Relaxed crystal structures

ZrGeO4 (I41md), relaxed in r2SCAN:
{"group": "I4_1md", "cell": {"a": 6.562, "c": 6.199}, "sites": [["Zr", "4a", 0, 0, 0], ["Ge", "4a", 0, 0, 0.505], ["O", "8b", 0, 0.3096, 0.9752], ["O", "8b", 0, 0.3065, 0.5214]]}

Zr3GeO7 (R3m), relaxed in r2SCAN:
{"group": "R3m", "cell": {"a": 7.296, "c": 8.345}, "sites": [["Ge", "3a", 0, 0, 0.025], ["Zr", "9b", 0.1733, 0.3466, 0.3272], ["O", "9b", 0.864, 0.728, 0.9242], ["O", "9b", 0.206, 0.412, 0.079], ["O", "3a", 0, 0, 0.6892]]}

ZrO2 (P-421m), relaxed in r2SCAN:
{"group": "P-42_1m", "cell": {"a": 5.188, "c": 4.946}, "sites": [["Zr", "4e", 0.2218, 0.7218, 0.2287], ["O", "4e", 0.3247, 0.8247, 0.6041], ["O", "2c", 0, 0.5, 0.9257], ["O", "2a", 0, 0, 0]]}

ZrO2 (Pbcm), relaxed in r2SCAN:
{"group": "Pbcm", "cell": {"a": 5.016, "b": 5.308, "c": 5.014}, "sites": [["Zr", "4d", 0.2285, 0.031, 0.25], ["O", "4c", 0.9503, 0.25, 0], ["O", "4d", 0.4012, 0.3879, 0.25]]}
